Relaxed structures from a DFT study of Ta on Hf's site in HfO2 (P21/c)

They can include metastable forms and reference structures, such as a clean host or a free molecule. Learned potentials proposed many of the starting structures, and made any amorphous part.

A periodic cell (Hf47O96Ta, charge +1), relaxed in HSE06:
144
Lattice="-4.2463 10.3485 -5.2284 4.2463 10.3485 5.2284 11.134 -5.1742 -5.2284" pbc="T T T"
Hf 7.779 7.55 -8.937
O 6.268 6.431 -7.944
O 6.683 3.916 -7.722
O 6.701 9.086 -7.724
O 3.412 6.871 -7.054
O 8.526 1.714 -7.042
O 8.613 6.912 -7.016
Hf 5.11 2.803 -6.753
Hf -0.008 7.98 -6.755
Hf 5.112 7.977 -6.751
Hf 7.345 0.217 -6.309
Hf 2.215 5.387 -6.317
Hf 7.342 5.382 -6.301
Hf 2.214 10.561 -6.318
Hf 7.322 10.567 -6.327
O 9.085 9.398 -6.061
O 9.062 -0.876 -6.023
O 3.925 4.285 -6.017
O 9.054 4.302 -6.027
O -1.202 9.47 -6.017
O 3.931 9.467 -6.022
O 10.853 6.571 -5.41
O 10.895 -3.844 -5.34
O 5.773 1.338 -5.339
O 10.902 1.338 -5.341
O 0.641 6.502 -5.345
O 5.772 6.508 -5.343
O 0.644 11.678 -5.337
O 5.779 11.674 -5.349
O 10.892 11.667 -5.343
O 6.255 3.858 -5.113
O 1.117 9.018 -5.116
O 6.253 9.021 -5.116
O 8.101 11.211 -4.46
O 8.089 0.881 -4.429
O 2.961 6.059 -4.437
O 8.086 6.057 -4.435
O -2.172 11.234 -4.426
O 2.961 11.232 -4.435
Hf 9.799 -0.215 -4.142
Hf 4.669 4.961 -4.136
Hf 9.785 4.951 -4.137
Hf -0.461 10.138 -4.145
Hf 4.673 10.13 -4.138
Hf 9.809 10.139 -4.124
Hf 9.804 15.304 -4.141
Hf 6.895 2.371 -3.697
Hf 12.024 2.376 -3.701
Hf 1.774 7.547 -3.706
Hf 6.898 7.549 -3.697
Hf 12.031 7.55 -3.694
Hf 1.778 12.712 -3.704
Hf 6.908 12.714 -3.705
Hf 12.027 12.724 -3.695
O 8.627 -1.714 -3.409
O 3.481 3.475 -3.398
O 8.612 3.472 -3.407
O -1.641 8.642 -3.41
O 3.485 8.644 -3.407
O 8.617 8.646 -3.415
O 3.467 13.833 -3.399
O 8.618 13.81 -3.411
O -1.609 13.79 -3.349
O 5.326 1.255 -2.726
O 10.457 1.25 -2.723
O 0.199 6.439 -2.73
O 5.328 6.432 -2.725
O 10.462 6.426 -2.75
O 0.158 11.65 -2.715
O 5.329 11.606 -2.735
O 10.456 11.599 -2.727
O 5.334 16.78 -2.731
O 5.811 -1.258 -2.502
O 0.671 3.921 -2.498
O 5.8 3.915 -2.49
O 10.931 3.909 -2.496
O 0.673 9.114 -2.508
O 5.803 9.091 -2.499
O 10.937 9.095 -2.508
O 5.803 14.26 -2.502
O 0.615 14.228 -2.439
O 2.516 1.702 -1.82
O 7.647 1.705 -1.821
O 12.786 1.679 -1.828
O 2.517 6.878 -1.818
O 7.651 6.877 -1.823
O 12.772 6.881 -1.82
O 2.516 12.048 -1.829
O 7.654 12.042 -1.833
O 2.523 17.232 -1.815
Hf -0.894 2.8 -1.527
Hf 4.228 2.799 -1.523
Hf 9.355 2.804 -1.522
Hf -0.893 7.979 -1.531
Hf 4.229 7.977 -1.527
Hf 9.359 7.976 -1.529
Ta -0.903 13.17 -1.52
Hf 4.233 13.15 -1.529
Hf 1.33 0.212 -1.089
Hf 1.331 5.391 -1.088
Hf 6.461 5.392 -1.084
Hf 11.59 5.384 -1.087
Hf 1.329 10.567 -1.097
Hf 6.459 10.563 -1.087
Hf 1.346 15.75 -1.079
O 3.033 4.276 -0.77
O 8.169 4.29 -0.789
O 13.301 4.284 -0.791
O 3.036 9.472 -0.798
O 8.172 9.462 -0.794
O 3.037 14.633 -0.788
O 4.881 6.501 -0.111
O 10.023 6.503 -0.122
O 4.881 11.677 -0.117
O 0.246 3.839 0.123
O 5.358 3.85 0.141
O 10.489 3.84 0.117
O 0.229 9.038 0.115
O 5.354 9.018 0.116
O 10.494 9.019 0.111
O 0.2 14.166 0.082
O 5.361 14.191 0.114
O 0.237 19.361 0.117
O 2.075 6.043 0.802
O 7.209 6.064 0.792
O 12.343 6.053 0.794
O 2.041 11.219 0.79
O 7.208 11.235 0.788
O 2.068 16.393 0.8
Hf 3.791 4.973 1.084
Hf 8.92 4.96 1.088
Hf 3.783 10.134 1.084
Hf 8.92 10.133 1.085
Hf 3.797 15.307 1.089
Hf 11.152 7.545 1.524
Hf 6.024 7.552 1.527
Hf 6.019 12.719 1.526
O 2.604 8.636 1.819
O 7.731 8.65 1.825
O 2.6 13.816 1.819
O 4.464 6.415 2.5
O 4.441 11.604 2.496
O 4.917 9.09 2.73
Hf 3.352 7.972 3.702

A periodic cell (Hf47O96Ta, net moment 1 μB), relaxed in HSE06:
144
Lattice="-4.2463 10.3485 -5.2284 4.2463 10.3485 5.2284 11.134 -5.1742 -5.2284" pbc="T T T"
Hf 7.788 7.541 -8.918
O 6.228 6.433 -7.956
O 6.685 3.919 -7.726
O 6.696 9.087 -7.724
O 8.531 1.701 -7.05
O 3.405 6.877 -7.049
O 8.568 6.863 -7.043
Hf 5.116 2.804 -6.754
Hf -0.014 7.977 -6.755
Hf 5.115 7.976 -6.752
Hf 7.345 0.216 -6.314
Hf 2.213 5.389 -6.314
Hf 7.353 5.394 -6.312
Hf 2.214 10.563 -6.314
Hf 7.348 10.558 -6.315
O 9.058 -0.883 -6.02
O 3.924 4.291 -6.021
O 9.046 4.276 -6.012
O 9.073 9.441 -6.02
O -1.202 9.467 -6.023
O 3.928 9.465 -6.022
O 10.896 -3.845 -5.342
O 5.772 1.329 -5.344
O 10.899 1.331 -5.342
O 0.64 6.505 -5.343
O 5.767 6.505 -5.343
O 10.84 6.511 -5.343
O 0.643 11.679 -5.343
O 5.776 11.675 -5.345
O 10.895 11.677 -5.344
O 6.243 3.842 -5.113
O 1.116 9.017 -5.113
O 6.245 9.018 -5.111
O 8.09 0.879 -4.433
O 8.076 6.047 -4.425
O 2.959 6.058 -4.433
O -2.166 11.233 -4.439
O 2.962 11.23 -4.437
O 8.092 11.221 -4.438
Hf 9.804 -0.218 -4.139
Hf 4.674 4.961 -4.141
Hf 9.797 4.96 -4.14
Hf -0.457 10.135 -4.141
Hf 4.672 10.134 -4.141
Hf 9.802 10.13 -4.136
Hf 9.804 15.307 -4.141
Hf 6.902 2.372 -3.701
Hf 12.025 2.373 -3.701
Hf 1.771 7.547 -3.7
Hf 6.898 7.546 -3.697
Hf 12.017 7.55 -3.706
Hf 1.77 12.722 -3.7
Hf 6.904 12.719 -3.703
Hf 12.027 12.72 -3.7
O 8.619 -1.708 -3.406
O 3.482 3.473 -3.404
O 8.613 3.464 -3.403
O -1.643 8.643 -3.408
O 3.484 8.643 -3.407
O 8.61 8.643 -3.402
O -1.598 13.789 -3.377
O 3.488 13.818 -3.413
O 8.616 13.815 -3.41
O 5.329 1.257 -2.729
O 10.459 1.251 -2.727
O 0.202 6.432 -2.73
O 5.326 6.432 -2.726
O 10.455 6.43 -2.725
O 0.181 11.62 -2.732
O 5.333 11.606 -2.732
O 10.458 11.605 -2.728
O 5.33 16.78 -2.728
O 5.805 -1.257 -2.499
O 0.673 3.917 -2.496
O 5.803 3.918 -2.5
O 10.933 3.914 -2.497
O 0.671 9.105 -2.499
O 5.8 9.094 -2.496
O 10.933 9.092 -2.503
O 0.686 14.261 -2.512
O 5.807 14.266 -2.499
O 2.519 1.704 -1.823
O 7.647 1.704 -1.819
O 12.779 1.698 -1.82
O 2.516 6.88 -1.814
O 7.646 6.883 -1.815
O 12.773 6.878 -1.824
O 2.527 12.051 -1.833
O 7.65 12.052 -1.823
O 2.518 17.229 -1.819
Hf -0.896 2.798 -1.528
Hf 4.233 2.802 -1.527
Hf 9.359 2.801 -1.525
Hf -0.892 7.978 -1.526
Hf 4.222 7.986 -1.524
Hf 9.358 7.976 -1.525
Ta -0.882 13.169 -1.543
Hf 4.232 13.151 -1.532
Hf 1.332 0.215 -1.09
Hf 1.333 5.386 -1.083
Hf 6.459 5.39 -1.087
Hf 11.588 5.389 -1.086
Hf 1.308 10.596 -1.092
Hf 6.46 10.566 -1.087
Hf 1.331 15.735 -1.089
O 3.04 4.284 -0.781
O 8.175 4.296 -0.796
O 13.301 4.291 -0.793
O 3.03 9.478 -0.798
O 8.172 9.467 -0.792
O 3.044 14.64 -0.795
O 4.885 6.507 -0.112
O 10.018 6.505 -0.113
O 4.887 11.681 -0.118
O 0.245 3.838 0.124
O 5.367 3.847 0.11
O 10.491 3.842 0.116
O 0.235 9.023 0.116
O 5.354 9.021 0.115
O 10.492 9.017 0.115
O 0.223 14.185 0.096
O 5.362 14.193 0.116
O 0.238 19.365 0.115
O 2.075 6.042 0.806
O 7.205 6.057 0.796
O 12.338 6.056 0.795
O 2.064 11.241 0.784
O 7.207 11.233 0.793
O 2.074 16.399 0.793
Hf 3.802 4.966 1.087
Hf 8.919 4.96 1.087
Hf 3.78 10.137 1.078
Hf 8.92 10.134 1.087
Hf 3.79 15.307 1.087
Hf 11.149 7.546 1.529
Hf 6.02 7.551 1.528
Hf 6.019 12.721 1.526
O 2.603 8.643 1.819
O 7.732 8.645 1.82
O 2.599 13.818 1.819
O 4.451 6.431 2.5
O 4.444 11.606 2.495
O 4.92 9.093 2.728
Hf 3.354 7.976 3.702

A periodic cell (Hf47O96Ta, charge -1, net moment 2 μB), relaxed in HSE06:
144
Lattice="-4.2463 10.3485 -5.2284 4.2463 10.3485 5.2284 11.134 -5.1742 -5.2284" pbc="T T T"
Hf 7.784 7.548 -8.933
O 6.215 6.44 -7.955
O 6.685 3.922 -7.722
O 6.695 9.089 -7.749
O 8.546 6.879 -7.066
O 8.524 1.7 -7.047
O 3.402 6.878 -7.05
Hf -0.013 7.974 -6.755
Hf 5.116 2.813 -6.75
Hf 5.128 7.977 -6.745
Hf 7.332 0.209 -6.317
Hf 2.224 5.392 -6.309
Hf 7.354 5.417 -6.287
Hf 2.22 10.56 -6.307
Hf 7.333 10.557 -6.317
O 9.05 -0.887 -6.025
O 3.921 4.287 -6.014
O 9.058 4.285 -6.036
O 3.908 9.439 -6.008
O -1.201 9.467 -6.026
O 9.069 9.485 -6.041
O 10.897 -3.842 -5.344
O 5.767 1.328 -5.344
O 10.892 1.327 -5.343
O 0.638 6.502 -5.346
O 5.721 6.483 -5.345
O 10.906 6.508 -5.349
O 0.645 11.675 -5.345
O 5.768 11.691 -5.344
O 10.899 11.688 -5.339
O 6.262 9.062 -5.166
O 6.248 3.838 -5.11
O 1.11 9.013 -5.11
O 8.083 0.871 -4.436
O 8.101 6.022 -4.445
O 2.951 6.053 -4.424
O -2.166 11.226 -4.439
O 2.971 11.226 -4.435
O 8.088 11.241 -4.439
Hf 9.8 -0.218 -4.144
Hf 4.701 4.984 -4.129
Hf 9.778 4.967 -4.149
Hf -0.456 10.13 -4.14
Hf 4.699 10.095 -4.141
Hf 9.779 10.117 -4.138
Hf 9.803 15.311 -4.133
Hf 6.902 2.369 -3.703
Hf 12.024 2.376 -3.698
Hf 1.775 7.546 -3.693
Ta 6.838 7.534 -3.684
Hf 12.022 7.545 -3.702
Hf 1.783 12.711 -3.706
Hf 6.899 12.721 -3.703
Hf 12.019 12.719 -3.696
O 8.612 -1.701 -3.401
O 8.625 3.442 -3.413
O 3.495 3.469 -3.406
O -1.641 8.635 -3.415
O 8.598 8.643 -3.419
O 3.459 8.655 -3.386
O -1.633 13.812 -3.418
O 3.486 13.822 -3.409
O 8.612 13.826 -3.404
O 10.456 1.25 -2.73
O 5.329 1.254 -2.729
O 0.196 6.426 -2.731
O 5.228 6.421 -2.663
O 10.459 6.428 -2.73
O 0.208 11.605 -2.735
O 5.331 11.613 -2.734
O 10.452 11.599 -2.727
O 5.328 16.783 -2.733
O 5.803 -1.258 -2.497
O 0.679 3.919 -2.501
O 5.82 3.907 -2.498
O 10.933 3.915 -2.491
O 0.667 9.095 -2.498
O 5.799 9.117 -2.492
O 10.926 9.086 -2.498
O 0.68 14.268 -2.499
O 5.803 14.272 -2.497
O 2.521 1.71 -1.816
O 7.651 1.695 -1.821
O 12.772 1.72 -1.818
O 2.494 6.901 -1.797
O 7.63 6.866 -1.836
O 12.777 6.878 -1.822
O 2.521 12.056 -1.82
O 7.65 12.055 -1.821
O 2.52 17.226 -1.819
Hf 9.335 7.97 -1.553
Hf -0.893 2.802 -1.532
Hf 4.237 2.805 -1.53
Hf 9.36 2.802 -1.525
Hf -0.894 7.974 -1.527
Hf 4.24 7.976 -1.529
Hf -0.891 13.154 -1.529
Hf 4.235 13.151 -1.531
Hf 1.333 0.215 -1.088
Hf 1.334 5.392 -1.085
Hf 6.451 5.394 -1.096
Hf 11.584 5.391 -1.088
Hf 1.334 10.56 -1.085
Hf 6.458 10.569 -1.092
Hf 1.327 15.738 -1.081
O 3.05 4.3 -0.797
O 8.172 4.289 -0.795
O 13.302 4.299 -0.789
O 3.043 9.475 -0.784
O 8.165 9.462 -0.791
O 3.045 14.641 -0.795
O 4.884 6.508 -0.087
O 10.012 6.506 -0.121
O 4.89 11.681 -0.116
O 0.237 3.841 0.106
O 5.362 3.839 0.115
O 10.493 3.852 0.119
O 0.242 9.013 0.112
O 5.365 9.019 0.121
O 10.487 9.017 0.114
O 0.24 14.193 0.117
O 5.362 14.19 0.115
O 0.237 19.372 0.12
O 2.073 6.048 0.805
O 7.209 6.061 0.789
O 12.335 6.062 0.794
O 2.082 11.234 0.798
O 7.209 11.231 0.797
O 2.078 16.403 0.797
Hf 3.796 4.961 1.089
Hf 8.919 4.963 1.083
Hf 3.792 10.134 1.086
Hf 8.919 10.13 1.086
Hf 3.792 15.308 1.084
Hf 6.016 7.545 1.53
Hf 11.148 7.549 1.528
Hf 6.031 12.727 1.527
O 2.608 8.644 1.82
O 7.731 8.643 1.822
O 2.605 13.817 1.819
O 4.445 6.43 2.509
O 4.454 11.607 2.498
O 4.923 9.092 2.733
Hf 3.347 7.977 3.707

A periodic cell (Hf47O96Ta, charge +1), relaxed in DD-r2SCAN (22% exact exchange):
144
Lattice="-4.2408 10.328 -5.2028 4.2408 10.328 5.2028 11.0645 -5.164 -5.2028" pbc="T T T"
Hf 7.712 7.539 -8.893
O 6.206 6.419 -7.899
O 6.634 3.912 -7.689
O 6.652 9.071 -7.691
O 8.449 1.731 -6.99
O 3.36 6.879 -7.001
O 8.537 6.917 -6.965
Hf 5.067 2.794 -6.719
Hf -0.026 7.962 -6.721
Hf 5.068 7.958 -6.718
Hf 7.289 0.214 -6.278
Hf 2.183 5.374 -6.286
Hf 7.287 5.369 -6.271
Hf 2.183 10.538 -6.287
Hf 7.267 10.543 -6.296
O 9.014 -0.853 -6.012
O 3.902 4.298 -6.005
O 9.007 4.315 -6.016
O 9.034 9.399 -6.047
O -1.2 9.472 -6.005
O 3.908 9.469 -6.011
O 10.777 6.559 -5.375
O 10.819 -3.833 -5.309
O 5.722 1.338 -5.308
O 10.826 1.338 -5.31
O 0.615 6.492 -5.313
O 5.721 6.497 -5.311
O 10.816 11.646 -5.312
O 0.617 11.658 -5.304
O 5.728 11.653 -5.317
O 6.215 3.848 -5.092
O 1.102 8.999 -5.096
O 6.213 9.001 -5.095
O 8.022 0.86 -4.389
O 2.918 6.028 -4.397
O 8.02 6.027 -4.396
O -2.189 11.193 -4.386
O 2.918 11.19 -4.394
O 8.035 11.172 -4.421
Hf 9.74 -0.211 -4.121
Hf 9.728 4.945 -4.116
Hf 4.636 4.956 -4.116
Hf -0.47 10.122 -4.124
Hf 4.64 10.114 -4.117
Hf 9.75 10.123 -4.104
Hf 9.745 15.278 -4.119
Hf 6.849 2.371 -3.679
Hf 11.953 2.374 -3.683
Hf 1.752 7.536 -3.687
Hf 6.852 7.538 -3.679
Hf 11.959 7.539 -3.676
Hf 1.756 12.692 -3.686
Hf 6.862 12.693 -3.687
Hf 11.956 12.702 -3.678
O 8.589 -1.73 -3.411
O 3.467 3.449 -3.399
O 8.575 3.446 -3.408
O -1.629 8.604 -3.412
O 3.472 8.607 -3.408
O 8.578 8.611 -3.415
O 3.455 13.785 -3.4
O 8.58 13.764 -3.412
O -1.6 13.746 -3.348
O 10.391 1.247 -2.705
O 5.285 1.252 -2.707
O 0.184 6.424 -2.712
O 5.287 6.418 -2.707
O 10.396 6.413 -2.73
O 0.141 11.626 -2.695
O 5.288 11.582 -2.716
O 10.39 11.575 -2.708
O 5.293 16.746 -2.712
O 5.781 -1.253 -2.495
O 0.667 3.916 -2.491
O 5.771 3.911 -2.482
O 10.877 3.904 -2.489
O 0.669 9.099 -2.5
O 5.773 9.076 -2.491
O 10.883 9.08 -2.501
O 5.774 14.235 -2.495
O 0.611 14.203 -2.434
O 2.484 1.72 -1.793
O 7.59 1.723 -1.793
O 12.704 1.696 -1.802
O 2.485 6.886 -1.791
O 7.594 6.884 -1.796
O 12.689 6.888 -1.793
O 2.482 12.046 -1.801
O 7.596 12.039 -1.806
O 2.49 17.22 -1.788
Hf -0.893 2.792 -1.519
Hf 4.204 2.791 -1.515
Hf 9.307 2.796 -1.514
Hf -0.892 7.96 -1.523
Hf 4.205 7.959 -1.519
Hf 9.311 7.957 -1.521
Ta -0.901 13.141 -1.513
Hf 4.21 13.121 -1.521
Hf 1.319 0.209 -1.084
Hf 1.319 5.377 -1.083
Hf 6.424 5.378 -1.078
Hf 11.528 5.371 -1.082
Hf 1.318 10.543 -1.09
Hf 6.423 10.539 -1.082
Hf 1.334 15.716 -1.074
O 3.029 4.288 -0.783
O 8.141 4.303 -0.804
O 13.248 4.297 -0.805
O 3.032 9.474 -0.811
O 8.144 9.464 -0.807
O 3.033 14.625 -0.803
O 4.85 6.492 -0.105
O 9.966 6.493 -0.116
O 4.85 11.656 -0.111
O 0.251 3.829 0.117
O 5.339 3.841 0.135
O 10.445 3.831 0.111
O 0.234 9.017 0.109
O 5.334 8.999 0.111
O 10.449 8.999 0.105
O 0.205 14.136 0.076
O 5.341 14.161 0.108
O 0.242 19.321 0.112
O 2.052 6.011 0.816
O 7.161 6.032 0.807
O 12.27 6.021 0.809
O 2.019 11.178 0.804
O 7.161 11.194 0.802
O 2.044 16.339 0.814
Hf 3.776 4.967 1.08
Hf 8.881 4.955 1.083
Hf 3.769 10.118 1.079
Hf 8.881 10.118 1.081
Hf 3.782 15.281 1.084
Hf 5.997 7.541 1.52
Hf 11.1 7.534 1.516
Hf 5.992 12.698 1.519
O 2.611 8.6 1.792
O 7.713 8.613 1.799
O 2.607 13.768 1.792
O 4.442 6.401 2.493
O 4.42 11.58 2.489
O 4.907 9.075 2.711
Hf 3.348 7.954 3.684

A periodic cell (Hf47O96Ta, net moment 1 μB), relaxed in DD-r2SCAN (22% exact exchange):
144
Lattice="-4.2408 10.328 -5.2028 4.2408 10.328 5.2028 11.0645 -5.164 -5.2028" pbc="T T T"
Hf 7.723 7.528 -8.875
O 6.167 6.419 -7.911
O 6.637 3.914 -7.693
O 6.648 9.071 -7.69
O 8.455 1.718 -6.998
O 3.353 6.884 -6.996
O 8.494 6.86 -6.996
Hf 5.073 2.795 -6.72
Hf -0.032 7.957 -6.721
Hf 5.072 7.957 -6.718
Hf 7.289 0.212 -6.283
Hf 2.183 5.375 -6.283
Hf 7.297 5.379 -6.281
Hf 2.184 10.539 -6.284
Hf 7.292 10.534 -6.284
O 9.011 -0.861 -6.008
O 3.903 4.304 -6.01
O 8.997 4.285 -5.999
O 9.025 9.445 -6.006
O -1.199 9.469 -6.012
O 3.906 9.467 -6.011
O 10.821 -3.835 -5.311
O 5.722 1.328 -5.312
O 10.824 1.33 -5.31
O 0.615 6.494 -5.311
O 5.718 6.494 -5.312
O 10.767 6.5 -5.312
O 0.619 11.658 -5.313
O 5.726 11.654 -5.314
O 10.821 11.657 -5.312
O 6.204 3.832 -5.092
O 1.103 8.997 -5.093
O 6.207 8.998 -5.091
O 8.024 0.857 -4.393
O 2.918 6.026 -4.393
O 8.011 6.017 -4.386
O -2.181 11.192 -4.402
O 2.92 11.187 -4.397
O 8.026 11.181 -4.398
Hf 9.746 -0.214 -4.118
Hf 4.641 4.954 -4.121
Hf 9.738 4.953 -4.118
Hf -0.464 10.118 -4.121
Hf 4.639 10.118 -4.12
Hf 9.744 10.114 -4.115
Hf 9.745 15.28 -4.12
Hf 6.856 2.371 -3.683
Hf 11.955 2.372 -3.683
Hf 1.75 7.535 -3.682
Hf 6.852 7.535 -3.679
Hf 11.946 7.538 -3.689
Hf 1.75 12.699 -3.683
Hf 6.858 12.697 -3.684
Hf 11.956 12.698 -3.682
O 8.581 -1.724 -3.407
O 3.47 3.446 -3.406
O 8.575 3.437 -3.404
O -1.63 8.607 -3.408
O 3.472 8.606 -3.408
O 8.573 8.607 -3.402
O -1.589 13.746 -3.379
O 3.476 13.77 -3.413
O 8.579 13.768 -3.411
O 10.394 1.247 -2.708
O 5.289 1.252 -2.711
O 0.186 6.417 -2.711
O 5.286 6.417 -2.708
O 10.39 6.415 -2.706
O 0.168 11.594 -2.716
O 5.292 11.581 -2.713
O 10.393 11.58 -2.709
O 5.29 16.745 -2.71
O 5.776 -1.253 -2.492
O 0.669 3.911 -2.49
O 5.774 3.912 -2.492
O 10.879 3.909 -2.489
O 0.668 9.088 -2.492
O 5.771 9.078 -2.489
O 10.879 9.077 -2.495
O 0.679 14.238 -2.504
O 5.777 14.24 -2.492
O 2.487 1.721 -1.797
O 7.59 1.721 -1.791
O 12.698 1.715 -1.793
O 2.484 6.886 -1.788
O 7.589 6.889 -1.788
O 12.691 6.885 -1.797
O 2.496 12.046 -1.807
O 7.593 12.049 -1.795
O 2.487 17.216 -1.792
Hf -0.895 2.79 -1.52
Hf 4.209 2.793 -1.52
Hf 9.311 2.792 -1.517
Hf -0.891 7.959 -1.518
Hf 4.2 7.966 -1.517
Hf 9.31 7.957 -1.517
Ta -0.881 13.14 -1.537
Hf 4.209 13.122 -1.524
Hf 1.321 0.212 -1.086
Hf 1.321 5.372 -1.079
Hf 6.423 5.376 -1.082
Hf 11.526 5.375 -1.081
Hf 6.424 10.541 -1.082
Hf 1.298 10.57 -1.086
Hf 1.32 15.702 -1.084
O 3.037 4.296 -0.796
O 8.147 4.308 -0.81
O 13.248 4.303 -0.807
O 3.027 9.477 -0.811
O 8.144 9.469 -0.806
O 3.041 14.632 -0.81
O 4.855 6.496 -0.107
O 9.963 6.494 -0.107
O 4.857 11.66 -0.112
O 0.251 3.829 0.118
O 5.347 3.837 0.105
O 10.446 3.833 0.111
O 0.241 9.003 0.111
O 5.335 9.002 0.11
O 10.448 8.997 0.109
O 0.229 14.157 0.093
O 5.343 14.163 0.11
O 0.244 19.326 0.11
O 2.054 6.011 0.819
O 7.157 6.024 0.81
O 12.266 6.024 0.809
O 2.043 11.198 0.798
O 7.16 11.19 0.807
O 2.053 16.347 0.807
Hf 3.787 4.96 1.082
Hf 8.88 4.953 1.082
Hf 3.767 10.12 1.074
Hf 8.882 10.118 1.082
Hf 3.776 15.279 1.083
Hf 5.993 7.539 1.52
Hf 11.097 7.534 1.521
Hf 5.992 12.699 1.518
O 2.609 8.607 1.793
O 7.714 8.607 1.793
O 2.606 13.77 1.793
O 4.43 6.417 2.493
O 4.423 11.581 2.488
O 4.911 9.077 2.709
Hf 3.35 7.958 3.685

A periodic cell (Hf47O96Ta, charge -1, net moment 2 μB), relaxed in DD-r2SCAN (22% exact exchange):
144
Lattice="-4.2408 10.328 -5.2028 4.2408 10.328 5.2028 11.0645 -5.164 -5.2028" pbc="T T T"
Hf 7.719 7.535 -8.89
O 6.156 6.425 -7.912
O 6.637 3.916 -7.689
O 6.646 9.073 -7.714
O 8.449 1.718 -6.994
O 3.35 6.885 -6.997
O 8.47 6.883 -7.016
Hf 5.073 2.803 -6.717
Hf -0.031 7.956 -6.722
Hf 5.084 7.958 -6.71
Hf 7.278 0.206 -6.286
Hf 2.191 5.378 -6.28
Hf 7.298 5.402 -6.257
Hf 2.187 10.537 -6.278
Hf 7.278 10.532 -6.286
O 9.005 -0.864 -6.013
O 3.897 4.297 -6.004
O 9.013 4.296 -6.026
O 3.882 9.443 -5.999
O -1.198 9.47 -6.015
O 9.02 9.484 -6.027
O 10.822 -3.832 -5.313
O 5.717 1.327 -5.313
O 10.818 1.327 -5.311
O 0.613 6.492 -5.315
O 5.674 6.472 -5.317
O 10.831 6.497 -5.318
O 0.618 11.655 -5.313
O 5.717 11.67 -5.313
O 10.825 11.668 -5.309
O 6.208 3.828 -5.091
O 1.096 8.995 -5.091
O 6.211 9.044 -5.143
O 8.017 0.849 -4.396
O 2.909 6.02 -4.385
O 8.038 5.986 -4.409
O -2.182 11.183 -4.399
O 2.928 11.188 -4.397
O 8.022 11.2 -4.401
Hf 9.742 -0.215 -4.123
Hf 4.664 4.975 -4.109
Hf 9.722 4.959 -4.129
Hf -0.464 10.114 -4.119
Hf 4.661 10.085 -4.121
Hf 9.724 10.103 -4.117
Hf 9.745 15.285 -4.112
Hf 6.856 2.368 -3.685
Hf 11.954 2.374 -3.68
Hf 1.753 7.534 -3.676
Ta 6.798 7.525 -3.666
Hf 11.952 7.534 -3.684
Hf 1.76 12.691 -3.687
Hf 6.853 12.7 -3.686
Hf 11.949 12.698 -3.678
O 8.575 -1.718 -3.403
O 3.481 3.443 -3.407
O 8.589 3.414 -3.416
O -1.628 8.597 -3.417
O 3.446 8.619 -3.39
O 8.568 8.615 -3.412
O -1.62 13.765 -3.419
O 3.472 13.776 -3.408
O 8.575 13.778 -3.405
O 5.288 1.25 -2.711
O 10.391 1.245 -2.711
O 0.181 6.412 -2.712
O 10.396 6.413 -2.712
O 0.192 11.58 -2.716
O 5.289 11.593 -2.717
O 10.387 11.575 -2.709
O 5.287 16.749 -2.714
O 5.191 6.399 -2.648
O 5.773 -1.252 -2.491
O 0.676 3.914 -2.494
O 5.79 3.902 -2.492
O 10.879 3.909 -2.484
O 0.664 9.079 -2.492
O 5.761 9.108 -2.482
O 10.879 9.071 -2.49
O 0.676 14.242 -2.491
O 5.774 14.247 -2.491
O 2.488 1.728 -1.788
O 7.593 1.712 -1.795
O 12.69 1.736 -1.791
O 2.463 6.908 -1.772
O 7.582 6.865 -1.806
O 12.696 6.885 -1.794
O 2.489 12.052 -1.792
O 7.594 12.05 -1.795
O 2.488 17.213 -1.791
Hf -0.89 2.793 -1.523
Hf 4.213 2.797 -1.522
Hf 9.311 2.793 -1.518
Hf -0.892 7.954 -1.519
Hf 4.217 7.957 -1.522
Hf 9.289 7.953 -1.544
Hf -0.89 13.124 -1.52
Hf 4.212 13.123 -1.523
Hf 1.322 0.212 -1.083
Hf 1.324 5.379 -1.08
Hf 6.415 5.381 -1.09
Hf 11.524 5.377 -1.083
Hf 1.323 10.536 -1.08
Hf 6.421 10.545 -1.087
Hf 1.317 15.705 -1.076
O 3.047 4.313 -0.811
O 8.142 4.297 -0.807
O 13.25 4.311 -0.804
O 3.041 9.476 -0.799
O 8.135 9.461 -0.802
O 3.041 14.634 -0.809
O 4.855 6.498 -0.083
O 9.958 6.494 -0.114
O 4.86 11.66 -0.11
O 0.244 3.832 0.101
O 5.342 3.83 0.11
O 10.449 3.842 0.113
O 0.249 8.993 0.106
O 5.345 9 0.116
O 10.442 8.997 0.108
O 0.245 14.163 0.111
O 5.343 14.16 0.109
O 0.243 19.332 0.115
O 2.051 6.016 0.818
O 7.161 6.028 0.805
O 12.264 6.03 0.808
O 2.06 11.19 0.812
O 7.161 11.189 0.812
O 2.056 16.35 0.812
Hf 3.782 4.955 1.084
Hf 8.88 4.957 1.078
Hf 3.779 10.117 1.081
Hf 8.88 10.113 1.081
Hf 3.779 15.281 1.08
Hf 5.99 7.533 1.523
Hf 11.096 7.537 1.52
Hf 6.003 12.704 1.519
O 2.615 8.606 1.793
O 7.712 8.606 1.796
O 2.614 13.769 1.792
O 4.425 6.416 2.502
O 4.433 11.582 2.491
O 4.913 9.076 2.715
Hf 3.343 7.958 3.689
